Relaxed point defects in Al17P18H3 (R3m)

Each is one defect in a periodic cell, named by the atoms that it adds and removes. Nearby atoms may have rearranged, and its site needn't be the most stable one. Unless it was free, the lattice is the bulk crystal's, which may come from another functional.

H in place of one Al atom (Al33H7P36, charge +2), loosely relaxed in r2SCAN:
76
Lattice="-5.8186 -10.0782 0 -11.6373 0 0 0 -6.7188 -12.7474" pbc="T T T"
P -12.619 -12.545 -10.69
P -7.547 -13.401 -10.46
P -13.642 -10.453 -10.505
P -15.842 -13.433 -10.406
P -9.653 -10.025 -10.41
P -5.912 -9.979 -10.386
P -3.755 -7.009 -10.429
P -11.619 -6.86 -10.399
P -7.727 -6.515 -10.397
Al -13.784 -14.349 -9.559
Al -7.789 -11.208 -9.608
Al -4.072 -11.214 -9.599
Al -9.6 -7.782 -9.57
Al -5.828 -7.717 -9.619
Al -5.947 -14.781 -9.478
Al -1.858 -8.024 -9.543
Al -11.451 -11.097 -9.385
H -3.875 -4.5 -8.494
P -5.824 -7.64 -7.255
P -15.38 -11.281 -7.246
P -7.898 -11.298 -7.241
P -13.537 -7.888 -7.18
P -9.66 -7.832 -7.186
P -7.758 -4.449 -7.212
P -11.583 -11.166 -7.086
P -11.635 -4.532 -7.137
P -3.892 -4.49 -7.102
H -6.752 -10.662 -6.724
H -5.841 -8.95 -6.743
H -4.81 -10.636 -6.568
Al -11.665 -13.422 -6.363
Al -7.786 -6.663 -6.356
Al -3.826 -6.749 -6.383
Al -9.686 -3.402 -6.367
Al -1.927 -3.409 -6.352
Al -13.54 -10.085 -6.335
Al -9.674 -10.029 -6.302
Al -11.607 -6.77 -6.338
P -5.808 -10.118 -4.168
P -13.585 -10.112 -3.984
P -9.666 -10.101 -3.952
P -11.625 -6.748 -3.951
P -7.736 -6.726 -3.993
P -3.898 -6.744 -4.027
P -5.82 -3.364 -3.999
P -1.963 -3.364 -4.003
P -9.681 -3.348 -4.016
Al -7.653 -11.178 -3.252
Al -5.812 -7.969 -3.287
Al -13.601 -7.86 -3.279
Al -11.628 -4.46 -3.319
Al -15.588 -11.164 -3.239
Al -11.628 -11.202 -3.207
Al -9.662 -7.857 -3.219
Al -7.757 -4.485 -3.224
Al -3.892 -4.508 -3.234
P -13.733 -7.899 -0.892
P -5.795 -7.908 -0.891
P -11.595 -4.305 -0.943
P -1.87 -1.173 -0.86
P -9.506 -7.971 -0.814
P -7.74 -4.483 -0.836
P -3.912 -4.497 -0.846
P -9.645 -1.116 -0.837
P -5.797 -1.105 -0.82
H -11.505 -5.632 -0.505
H -12.594 -7.233 -0.411
H -10.611 -7.318 -0.223
Al -7.635 -6.719 -0.073
Al -1.974 -3.392 -0.121
Al -9.641 -3.323 -0.056
Al -11.601 -0.047 -0.051
Al -13.556 -10.09 -0.024
Al -3.968 -6.714 -0.043
Al -5.825 -3.339 -0.045
Al -3.791 -0.141 -0.014

H in place of one Al atom (Al33H7P36, charge -2), relaxed in r2SCAN:
76
Lattice="-5.8186 -10.0782 0 -11.6373 0 0 0 -6.7188 -12.7474" pbc="T T T"
Al -3.924 -13.429 -12.726
Al -5.811 -10.074 -12.734
Al -9.642 -10.04 -12.724
Al -1.963 -10.026 -12.725
Al -7.758 -6.772 -12.724
Al -11.632 -6.714 -12.732
Al -7.669 -13.427 -12.645
Al -3.844 -6.789 -12.644
P -11.782 -13.372 -10.567
P -15.526 -13.467 -10.354
P -13.552 -10.065 -10.355
P -9.696 -10.097 -10.353
P -7.757 -6.723 -10.351
P -7.846 -13.493 -10.348
P -5.83 -10.077 -10.337
P -11.648 -6.716 -10.346
P -3.884 -6.633 -10.348
H -10.684 -14.033 -9.964
Al -7.744 -11.302 -9.666
Al -3.861 -11.206 -9.658
Al -5.733 -7.803 -9.668
Al -13.538 -14.527 -9.583
Al -5.904 -14.507 -9.61
Al -11.641 -11.266 -9.586
Al -9.703 -7.845 -9.581
Al -2.024 -7.792 -9.614
P -15.335 -11.29 -7.259
P -7.897 -11.3 -7.254
P -5.792 -7.639 -7.259
P -3.878 -4.459 -7.285
P -11.623 -11.216 -7.181
P -13.585 -7.817 -7.189
P -9.69 -7.836 -7.177
P -11.645 -4.461 -7.185
P -7.729 -4.468 -7.178
H -6.8 -10.645 -6.667
H -4.815 -10.633 -6.702
H -5.786 -8.92 -6.667
Al -9.729 -10.078 -6.377
Al -13.507 -10.047 -6.386
Al -11.643 -6.705 -6.406
Al -7.771 -6.682 -6.378
Al -3.842 -6.576 -6.387
Al -9.68 -3.418 -6.379
Al -5.727 -3.405 -6.381
Al -2.028 -3.444 -6.381
P -5.818 -10.087 -4.1
P -13.587 -10.101 -4.004
P -9.689 -10.1 -3.991
P -11.636 -6.725 -3.982
P -7.741 -6.73 -3.994
P -3.9 -6.728 -3.995
P -5.831 -3.362 -3.977
P -9.686 -3.347 -3.998
P -1.946 -3.345 -3.99
Al -13.599 -7.851 -3.265
Al -11.638 -4.457 -3.262
Al -15.589 -11.156 -3.215
Al -11.639 -11.205 -3.186
Al -7.678 -11.163 -3.211
Al -9.678 -7.854 -3.226
Al -5.808 -7.931 -3.214
Al -7.756 -4.485 -3.183
Al -3.879 -4.483 -3.205
P -13.725 -7.933 -0.876
P -9.493 -7.949 -0.85
P -11.622 -4.283 -0.875
P -5.801 -7.844 -0.822
P -7.741 -4.486 -0.796
P -3.865 -4.475 -0.801
P -9.69 -1.113 -0.81
P -5.799 -1.114 -0.799
P -1.921 -1.11 -0.819
H -12.607 -7.297 -0.302
H -10.605 -7.292 -0.275
H -11.605 -5.576 -0.305

H in place of one Al atom (Al33H7P36, charge +1, atomic moments summing to 0.5 μB), loosely relaxed in r2SCAN:
76
Lattice="-5.8186 -10.0782 0 -11.6373 0 0 0 -6.7188 -12.7474" pbc="T T T"
Al -7.715 -13.45 -12.736
P -12.477 -12.554 -10.668
P -13.579 -10.518 -10.507
P -15.779 -13.508 -10.387
P -7.886 -13.483 -10.398
P -5.876 -10.052 -10.376
P -9.615 -9.951 -10.398
P -3.747 -7.034 -10.44
P -11.627 -6.815 -10.382
P -7.677 -6.508 -10.388
Al -6.027 -14.657 -9.57
Al -13.719 -14.308 -9.579
Al -7.794 -11.259 -9.644
Al -4.018 -11.284 -9.632
Al -1.834 -8.042 -9.566
Al -5.81 -7.777 -9.635
Al -9.588 -7.714 -9.573
Al -11.368 -11.078 -9.382
H -3.852 -4.474 -8.465
P -15.354 -11.29 -7.266
P -7.895 -11.293 -7.256
P -5.824 -7.655 -7.262
P -13.536 -7.889 -7.192
P -9.655 -7.813 -7.186
P -11.647 -4.507 -7.183
P -7.747 -4.44 -7.214
P -11.564 -11.162 -7.08
P -3.887 -4.495 -7.07
H -6.746 -10.669 -6.733
H -5.841 -8.953 -6.72
H -4.798 -10.63 -6.641
Al -11.661 -13.422 -6.353
Al -3.831 -6.761 -6.382
Al -11.613 -6.739 -6.373
Al -7.776 -6.651 -6.36
Al -9.691 -3.408 -6.387
Al -13.526 -10.085 -6.344
Al -9.659 -10.02 -6.307
Al -1.921 -3.4 -6.348
P -5.808 -10.101 -4.15
P -13.58 -10.107 -3.988
P -9.664 -10.101 -3.958
P -11.636 -6.731 -3.978
P -7.744 -6.722 -3.994
P -3.91 -6.749 -4.02
P -5.823 -3.368 -3.986
P -1.964 -3.355 -3.997
P -9.677 -3.342 -4.027
Al -13.601 -7.853 -3.281
Al -11.624 -4.447 -3.323
Al -15.587 -11.157 -3.236
Al -11.626 -11.203 -3.202
Al -7.65 -11.171 -3.238
Al -5.831 -7.959 -3.247
Al -9.679 -7.854 -3.239
Al -7.764 -4.488 -3.204
Al -3.889 -4.511 -3.225
P -11.581 -4.293 -0.953
P -13.748 -7.9 -0.897
P -9.544 -7.978 -0.849
P -5.846 -7.885 -0.849
P -7.752 -4.497 -0.815
P -3.904 -4.514 -0.839
P -1.872 -1.179 -0.849
P -9.649 -1.095 -0.833
P -5.803 -1.13 -0.816
H -11.496 -5.62 -0.521
H -12.643 -7.193 -0.389
H -10.674 -7.363 -0.268
Al -1.963 -3.404 -0.112
Al -3.985 -6.734 -0.013
Al -5.824 -3.367 -0.032
Al -9.636 -3.302 -0.039
Al -3.803 -0.138 -0.026
Al -11.61 -0.034 -0.029
Al -7.729 -0.008 -0.013

H in place of one Al atom (Al33H7P36, charge -1, atomic moments summing to 0.5 μB), relaxed in r2SCAN:
76
Lattice="-5.8186 -10.0782 0 -11.6373 0 0 0 -6.7188 -12.7474" pbc="T T T"
Al -7.671 -13.435 -12.74
Al -3.927 -13.426 -12.736
Al -5.813 -10.074 -12.744
Al -9.652 -10.038 -12.734
Al -1.968 -10.032 -12.732
Al -7.76 -6.766 -12.729
Al -3.835 -6.792 -12.711
P -11.77 -13.375 -10.562
P -15.535 -13.457 -10.359
P -7.713 -13.445 -10.403
P -13.573 -10.074 -10.359
P -9.728 -10.092 -10.359
P -11.639 -6.737 -10.357
P -7.77 -6.707 -10.354
P -3.857 -6.708 -10.39
P -5.842 -10.07 -10.339
H -10.704 -14.011 -9.88
Al -5.843 -14.575 -9.558
Al -13.544 -14.516 -9.574
Al -11.665 -11.266 -9.575
Al -7.801 -11.241 -9.614
Al -3.877 -11.203 -9.634
Al -9.698 -7.849 -9.566
Al -5.781 -7.775 -9.627
Al -1.976 -7.821 -9.577
P -3.869 -4.457 -7.309
P -15.346 -11.285 -7.246
P -7.909 -11.304 -7.229
P -11.628 -11.217 -7.178
P -13.582 -7.819 -7.174
P -9.685 -7.836 -7.17
P -5.791 -7.628 -7.239
P -11.642 -4.47 -7.163
P -7.729 -4.462 -7.176
H -6.798 -10.647 -6.671
H -4.821 -10.632 -6.675
H -5.782 -8.922 -6.674
Al -13.51 -10.053 -6.376
Al -9.742 -10.073 -6.366
Al -11.637 -6.716 -6.389
Al -7.776 -6.673 -6.368
Al -3.833 -6.567 -6.384
Al -2.028 -3.454 -6.369
Al -9.675 -3.412 -6.369
Al -5.723 -3.406 -6.387
P -5.815 -10.09 -4.117
P -13.586 -10.099 -3.999
P -9.691 -10.1 -3.986
P -11.639 -6.724 -3.976
P -7.74 -6.726 -3.989
P -3.899 -6.725 -3.999
P -5.825 -3.362 -3.983
P -9.689 -3.346 -3.994
P -1.947 -3.347 -3.986
Al -13.601 -7.85 -3.266
Al -11.639 -4.458 -3.262
Al -15.589 -11.155 -3.223
Al -11.641 -11.207 -3.194
Al -7.673 -11.162 -3.228
Al -9.682 -7.851 -3.244
Al -5.806 -7.937 -3.236
Al -7.755 -4.479 -3.196
Al -3.88 -4.483 -3.205
P -13.727 -7.928 -0.876
P -9.514 -7.943 -0.861
P -11.626 -4.287 -0.876
P -5.793 -7.855 -0.838
P -7.746 -4.477 -0.804
P -3.871 -4.474 -0.802
P -9.683 -1.114 -0.818
P -5.805 -1.116 -0.802
P -1.91 -1.119 -0.833
H -12.609 -7.289 -0.311
H -10.614 -7.29 -0.259
H -11.605 -5.581 -0.312
Al -11.624 -0.004 -0.001

H in place of one P atom (Al34H7P35, charge +2), loosely relaxed in r2SCAN:
76
Lattice="-5.8186 -10.0782 0 -11.6373 0 0 0 -6.7188 -12.7474" pbc="T T T"
Al -9.553 -16.733 -12.736
Al -7.736 -13.591 -12.731
H -11.561 -13.493 -11.606
P -7.769 -13.476 -10.382
P -15.528 -13.45 -10.401
P -13.583 -10.075 -10.399
P -9.704 -10.072 -10.387
P -5.824 -10.086 -10.387
P -11.626 -6.739 -10.374
P -7.767 -6.726 -10.386
P -3.863 -6.704 -10.387
P -11.628 -13.448 -10.192
Al -7.768 -11.212 -9.661
Al -5.816 -7.835 -9.657
Al -13.624 -14.584 -9.572
Al -5.812 -14.578 -9.593
Al -3.874 -11.209 -9.645
Al -11.642 -11.148 -9.577
Al -9.693 -7.842 -9.568
Al -1.929 -7.843 -9.59
Al -9.658 -14.589 -9.507
P -15.354 -11.28 -7.269
P -7.892 -11.295 -7.28
P -5.796 -7.666 -7.279
P -11.636 -11.205 -7.202
P -13.577 -7.841 -7.205
P -11.63 -4.46 -7.209
P -7.749 -4.46 -7.197
P -9.693 -7.833 -7.13
P -3.877 -4.473 -7.147
H -6.788 -10.643 -6.696
H -4.825 -10.625 -6.693
H -5.808 -8.949 -6.691
Al -13.528 -10.064 -6.385
Al -9.73 -10.107 -6.397
Al -11.677 -6.686 -6.425
Al -7.745 -6.666 -6.402
Al -3.84 -6.695 -6.365
Al -9.685 -3.392 -6.385
Al -5.822 -3.353 -6.359
Al -1.938 -3.398 -6.365
P -5.809 -10.098 -4.171
P -13.591 -10.104 -4.019
P -9.686 -10.147 -4.007
Al -9.705 -7.842 -3.988
P -11.704 -6.681 -4.011
P -7.704 -6.708 -4.014
P -3.92 -6.726 -3.999
P -5.84 -3.358 -3.973
P -9.69 -3.339 -4.021
P -1.967 -3.335 -4
Al -15.59 -11.155 -3.254
Al -13.627 -7.873 -3.289
Al -11.638 -4.415 -3.287
Al -11.663 -11.19 -3.195
Al -7.641 -11.151 -3.242
Al -5.808 -7.977 -3.249
Al -7.786 -4.471 -3.199
Al -3.89 -4.482 -3.214
P -13.726 -7.921 -0.899
P -11.636 -4.276 -0.9
P -9.641 -1.136 -0.854
P -5.814 -7.889 -0.848
P -7.791 -4.591 -0.807
P -3.884 -4.466 -0.827
P -1.89 -1.087 -0.844
P -5.733 -1.034 -0.805
H -12.549 -7.285 -0.464
H -11.59 -5.608 -0.461
H -9.065 -8.203 -0.328
Al -3.94 -6.691 -0.023
Al -5.82 -3.36 -0.034
Al -9.649 -3.333 -0.02
Al -1.989 -3.306 -0.022
Al -11.568 -0.037 -0.02
Al -7.741 -0.042 -0.018

H in place of one P atom (Al34H7P35, charge -2), loosely relaxed in r2SCAN:
76
Lattice="-5.8186 -10.0782 0 -11.6373 0 0 0 -6.7188 -12.7474" pbc="T T T"
Al -9.387 -16.406 -12.67
Al -8.101 -13.891 -12.694
H -9.99 -13.496 -12.636
P -15.549 -13.468 -10.376
P -11.68 -13.484 -10.412
P -13.587 -10.093 -10.385
P -9.757 -10.101 -10.397
P -5.859 -10.089 -10.362
P -11.663 -6.731 -10.383
P -7.796 -6.713 -10.361
P -7.826 -13.489 -10.332
P -3.89 -6.714 -10.306
Al -7.818 -11.232 -9.667
Al -3.888 -11.215 -9.656
Al -5.866 -14.563 -9.584
Al -13.546 -14.526 -9.569
Al -11.671 -11.309 -9.613
Al -9.73 -7.864 -9.599
Al -1.965 -7.857 -9.58
Al -5.839 -7.831 -9.639
Al -9.811 -14.54 -9.519
P -15.37 -11.288 -7.252
P -7.948 -11.289 -7.263
P -11.656 -11.196 -7.196
P -13.603 -7.838 -7.18
P -9.722 -7.831 -7.196
P -5.848 -7.647 -7.246
P -11.664 -4.463 -7.186
P -7.794 -4.463 -7.169
P -3.918 -4.465 -7.123
H -6.829 -10.641 -6.696
H -4.84 -10.617 -6.696
H -5.853 -8.922 -6.639
Al -13.537 -10.064 -6.353
Al -9.772 -10.061 -6.363
Al -11.673 -6.704 -6.399
Al -7.822 -6.671 -6.362
Al -3.874 -6.681 -6.346
Al -9.72 -3.404 -6.331
Al -1.978 -3.4 -6.335
Al -5.862 -3.342 -6.34
P -5.833 -10.09 -4.109
P -13.604 -10.084 -3.979
P -9.702 -10.087 -4.003
P -11.706 -6.668 -4.033
P -7.762 -6.72 -4.008
P -3.951 -6.723 -3.974
P -9.721 -3.348 -3.966
P -1.98 -3.329 -3.967
P -5.866 -3.333 -3.943
Al -13.618 -7.825 -3.257
Al -9.752 -7.808 -3.329
Al -15.605 -11.155 -3.2
Al -7.695 -11.139 -3.184
Al -5.865 -7.947 -3.192
Al -3.915 -4.468 -3.183
Al -11.639 -11.156 -3.136
Al -7.795 -4.496 -3.139
Al -11.672 -4.43 -3.134
H -9.708 -7.803 -1.754
P -13.728 -7.88 -0.865
P -5.908 -7.853 -0.8
P -7.794 -4.645 -0.764
P -11.643 -4.486 -0.812
P -3.897 -4.455 -0.795
P -9.625 -1.134 -0.811
P -1.916 -1.116 -0.796
P -5.669 -0.965 -0.75
H -12.61 -7.167 -0.373
H -10.376 -6.102 -0.225
Al -17.413 -10.106 -0.056
Al -9.725 -3.395 -0.073
Al -3.996 -6.699 -0.016
Al -13.532 -3.362 -0.045
Al -5.857 -3.33 -0.041
Al -7.708 -0.016 -0.004

H in place of one P atom (Al34H7P35, charge -4), loosely relaxed in r2SCAN:
76
Lattice="-5.8186 -10.0782 0 -11.6373 0 0 0 -6.7188 -12.7474" pbc="T T T"
P -7.821 -13.472 -10.497
P -15.547 -13.443 -10.365
P -11.676 -13.431 -10.395
P -9.742 -10.073 -10.405
P -5.866 -10.098 -10.36
P -13.587 -10.041 -10.39
P -11.657 -6.707 -10.382
P -7.783 -6.703 -10.366
P -3.9 -6.683 -10.419
Al -7.821 -11.269 -9.676
Al -3.878 -11.182 -9.655
Al -5.797 -7.819 -9.67
Al -13.539 -14.503 -9.578
Al -9.765 -14.519 -9.612
Al -5.906 -14.524 -9.607
Al -11.663 -11.254 -9.606
Al -9.719 -7.839 -9.577
Al -1.992 -7.799 -9.591
P -7.943 -11.271 -7.257
P -5.792 -7.61 -7.276
P -15.335 -11.259 -7.246
P -11.608 -11.15 -7.176
P -13.543 -7.794 -7.17
P -9.674 -7.798 -7.172
P -11.646 -4.457 -7.18
P -7.762 -4.427 -7.182
P -3.884 -4.44 -7.183
H -6.794 -10.646 -6.741
H -4.797 -10.59 -6.662
H -5.814 -8.883 -6.659
Al -11.637 -13.396 -6.356
Al -3.824 -6.644 -6.354
Al -13.502 -10.028 -6.34
Al -9.728 -10.008 -6.274
Al -11.602 -6.691 -6.278
Al -7.754 -6.634 -6.341
Al -9.699 -3.382 -6.337
Al -1.96 -3.383 -6.333
P -5.811 -10.075 -4.102
P -13.567 -10.068 -3.966
P -7.72 -6.71 -4.024
P -3.864 -6.707 -3.981
P -9.698 -3.339 -3.975
P -5.837 -3.32 -3.963
P -1.945 -3.325 -3.966
P -9.672 -9.998 -3.911
P -11.528 -6.717 -3.89
Al -15.584 -11.145 -3.195
Al -7.698 -11.116 -3.18
Al -5.816 -7.899 -3.222
Al -13.516 -7.797 -3.234
Al -7.763 -4.51 -3.166
Al -3.889 -4.452 -3.186
Al -11.597 -11.158 -3.106
Al -11.646 -4.448 -3.116
Al -9.569 -7.818 -2.683
H -10.537 -8.71 -1.405
P -13.688 -7.902 -0.839
P -5.807 -7.814 -0.831
P -7.852 -4.641 -0.783
P -11.721 -4.41 -0.8
P -3.905 -4.438 -0.792
P -9.698 -1.116 -0.799
P -2.033 -0.986 -0.802
P -5.774 -1.143 -0.729
H -10.478 -6.417 -0.451
Al -8.141 -7.169 -0.357
H -12.558 -7.245 -0.313
Al -5.843 -10.05 -0.068
Al -9.597 -9.471 -0.134
Al -9.774 -3.393 -0.087
Al -5.935 -3.405 -0.051
Al -1.943 -3.243 -0.069
H -10.211 -7.073 -0.004
Al -3.93 -6.686 -0.015
Al -7.737 -0.07 -0.021

H in place of one P atom (Al34H7P35, charge -6), loosely relaxed in r2SCAN:
76
Lattice="-5.8186 -10.0782 0 -11.6373 0 0 0 -6.7188 -12.7474" pbc="T T T"
H -10.234 -13.822 -12.637
P -7.833 -13.467 -10.503
P -15.546 -13.438 -10.362
P -11.679 -13.43 -10.362
P -9.743 -10.072 -10.407
P -13.579 -10.043 -10.393
P -11.656 -6.699 -10.387
P -7.776 -6.697 -10.362
P -3.897 -6.681 -10.407
P -5.863 -10.116 -10.329
Al -9.758 -14.518 -9.565
Al -5.913 -14.511 -9.601
Al -7.853 -11.282 -9.578
Al -11.662 -11.244 -9.558
Al -9.717 -7.839 -9.574
Al -5.791 -7.821 -9.632
Al -1.987 -7.801 -9.582
Al -13.548 -14.502 -9.537
Al -3.845 -11.19 -9.547
P -5.769 -7.643 -7.264
P -7.958 -11.264 -7.248
P -15.352 -11.224 -7.24
P -13.527 -7.808 -7.164
P -9.674 -7.82 -7.17
P -11.654 -4.442 -7.178
P -11.618 -11.138 -7.142
P -7.785 -4.477 -7.148
P -3.891 -4.471 -7.149
H -5.771 -9.087 -6.872
H -6.351 -10.432 -6.844
H -5.525 -10.28 -6.796
Al -15.513 -13.363 -6.397
Al -11.655 -13.401 -6.385
Al -7.801 -13.388 -6.383
Al -13.571 -10.085 -6.387
Al -7.725 -6.691 -6.352
Al -3.838 -6.683 -6.375
Al -9.687 -10.068 -6.31
Al -11.596 -6.682 -6.305
P -13.564 -10.069 -3.981
P -5.816 -10.066 -4.037
P -7.72 -6.717 -4.015
P -3.86 -6.71 -3.985
P -9.699 -3.327 -4
P -5.84 -3.315 -3.969
P -1.95 -3.317 -3.987
P -9.676 -9.979 -3.916
P -11.527 -6.712 -3.902
Al -15.579 -11.137 -3.197
Al -7.709 -11.113 -3.183
Al -5.808 -7.897 -3.201
Al -13.514 -7.803 -3.247
Al -7.774 -4.501 -3.176
Al -3.884 -4.449 -3.2
Al -11.596 -11.147 -3.111
Al -11.647 -4.435 -3.134
Al -9.571 -7.804 -2.668
H -10.531 -8.706 -1.377
P -13.682 -7.899 -0.84
P -5.799 -7.798 -0.815
P -7.842 -4.638 -0.789
P -11.712 -4.428 -0.815
P -3.898 -4.431 -0.796
P -9.677 -1.123 -0.792
P -2.023 -1.009 -0.795
P -5.76 -1.154 -0.725
H -10.307 -6.611 -0.517
Al -8.162 -7.193 -0.363
H -12.554 -7.231 -0.317
Al -5.83 -10.049 -0.079
Al -9.556 -9.497 -0.116
Al -9.771 -3.405 -0.081
Al -1.92 -3.26 -0.059
Al -3.924 -6.677 -0.001
Al -5.933 -3.408 -0.004
Al -7.722 -0.072 -0.012

H in place of one P atom (Al34H7P35, charge +1, atomic moments summing to 0.3 μB), loosely relaxed in r2SCAN:
76
Lattice="-5.8186 -10.0782 0 -11.6373 0 0 0 -6.7188 -12.7474" pbc="T T T"
Al -3.726 -6.711 -12.68
H -11.56 -13.472 -11.611
P -7.803 -13.498 -10.47
P -15.549 -13.461 -10.416
P -13.583 -10.095 -10.397
P -9.717 -10.074 -10.426
P -5.847 -10.117 -10.389
P -11.64 -6.747 -10.405
P -7.761 -6.731 -10.405
P -3.877 -6.764 -10.337
P -11.633 -13.458 -10.196
Al -7.807 -11.25 -9.689
Al -13.636 -14.59 -9.583
Al -5.848 -14.586 -9.622
Al -11.633 -11.154 -9.568
Al -3.884 -11.22 -9.648
Al -5.837 -7.875 -9.631
Al -1.92 -7.862 -9.572
Al -9.698 -7.842 -9.599
Al -9.658 -14.615 -9.532
P -15.338 -11.267 -7.27
P -7.917 -11.287 -7.298
P -5.807 -7.663 -7.261
P -11.594 -11.177 -7.189
P -13.549 -7.833 -7.189
P -9.68 -7.814 -7.211
P -11.636 -4.466 -7.227
P -3.874 -4.473 -7.168
P -7.745 -4.441 -7.211
H -6.754 -10.67 -6.806
H -4.803 -10.605 -6.687
H -5.839 -8.928 -6.631
Al -11.629 -13.413 -6.372
Al -13.503 -10.058 -6.375
Al -9.704 -10.024 -6.352
Al -11.619 -6.7 -6.399
Al -7.774 -6.657 -6.411
Al -3.831 -6.694 -6.378
Al -9.692 -3.386 -6.401
Al -1.937 -3.392 -6.382
P -5.814 -10.093 -4.167
P -7.69 -6.684 -4.053
P -13.571 -10.089 -4.008
P -9.667 -10.022 -3.963
P -11.627 -6.693 -3.997
P -3.893 -6.719 -4.013
P -9.684 -3.333 -4.037
P -5.818 -3.322 -3.989
P -1.964 -3.321 -4.017
Al -15.584 -11.146 -3.271
Al -7.674 -11.133 -3.254
Al -5.81 -7.946 -3.286
Al -13.58 -7.837 -3.302
Al -9.625 -7.741 -3.26
Al -11.641 -4.427 -3.317
Al -11.606 -11.152 -3.202
Al -7.757 -4.464 -3.231
Al -3.883 -4.473 -3.234
P -13.752 -7.917 -0.909
P -5.866 -7.895 -0.883
P -11.632 -4.294 -0.928
P -9.647 -1.125 -0.869
P -7.791 -4.576 -0.839
P -3.896 -4.478 -0.839
P -1.896 -1.135 -0.848
P -5.728 -1.041 -0.803
H -11.524 -5.633 -0.512
H -12.611 -7.249 -0.422
H -9.114 -8.363 -0.167
Al -7.86 -6.915 -0.117
Al -9.651 -3.33 -0.057
Al -11.594 -0.042 -0.05
Al -3.991 -6.706 -0.043
Al -5.833 -3.365 -0.044
Al -1.983 -3.347 -0.024
Al -7.737 -0.041 -0.033

H in place of one P atom (Al34H7P35, charge -1, atomic moments summing to 0.3 μB), loosely relaxed in r2SCAN:
76
Lattice="-5.8186 -10.0782 0 -11.6373 0 0 0 -6.7188 -12.7474" pbc="T T T"
Al -9.576 -16.721 -12.698
Al -7.973 -13.489 -12.721
H -9.862 -13.44 -12.699
Al -7.769 -6.729 -12.734
P -15.567 -13.468 -10.37
P -11.689 -13.469 -10.448
P -13.591 -10.091 -10.373
P -9.767 -10.082 -10.39
P -5.862 -10.087 -10.354
P -11.675 -6.726 -10.375
P -7.806 -6.706 -10.357
P -7.833 -13.475 -10.349
P -3.898 -6.716 -10.326
Al -7.832 -11.214 -9.656
Al -5.871 -14.57 -9.567
Al -13.55 -14.515 -9.577
Al -9.831 -14.528 -9.555
Al -11.675 -11.304 -9.606
Al -3.894 -11.215 -9.645
Al -9.738 -7.851 -9.582
Al -1.964 -7.856 -9.566
Al -5.853 -7.828 -9.634
P -7.942 -11.298 -7.259
P -15.378 -11.286 -7.248
P -11.656 -11.195 -7.195
P -13.591 -7.834 -7.167
P -9.716 -7.838 -7.185
P -5.843 -7.647 -7.247
P -11.664 -4.482 -7.17
P -7.791 -4.459 -7.178
P -3.909 -4.473 -7.157
H -6.824 -10.641 -6.705
H -4.845 -10.618 -6.678
H -5.853 -8.928 -6.657
Al -11.668 -13.425 -6.368
Al -13.542 -10.065 -6.357
Al -9.767 -10.068 -6.365
Al -11.651 -6.721 -6.355
Al -7.819 -6.667 -6.37
Al -3.868 -6.683 -6.349
Al -9.72 -3.403 -6.341
Al -1.975 -3.413 -6.336
P -5.845 -10.084 -4.11
P -13.608 -10.087 -3.983
P -9.699 -10.11 -4
P -11.645 -6.716 -3.963
P -7.755 -6.704 -4.011
P -3.93 -6.727 -3.975
P -1.959 -3.36 -3.964
P -9.719 -3.338 -3.974
P -5.849 -3.343 -3.973
Al -9.673 -7.86 -3.254
Al -11.649 -11.175 -3.18
Al -7.696 -11.166 -3.205
Al -15.615 -11.144 -3.211
Al -5.862 -7.933 -3.218
Al -13.604 -7.834 -3.245
Al -7.786 -4.472 -3.187
Al -3.907 -4.476 -3.189
Al -11.643 -4.457 -3.136
H -9.459 -7.988 -1.652
P -13.777 -7.887 -0.857
P -5.987 -7.828 -0.814
P -11.599 -4.525 -0.802
P -7.793 -4.493 -0.795
P -3.899 -4.465 -0.798
P -1.937 -1.162 -0.808
P -9.697 -1.079 -0.815
P -5.767 -1.023 -0.782
H -12.682 -7.163 -0.314
H -10.331 -6.051 -0.261
Al -9.758 -3.319 -0.052
Al -5.85 -10.078 -0.03
Al -4.042 -6.7 -0.005
Al -13.521 -3.417 -0.022
Al -5.831 -3.326 -0.016
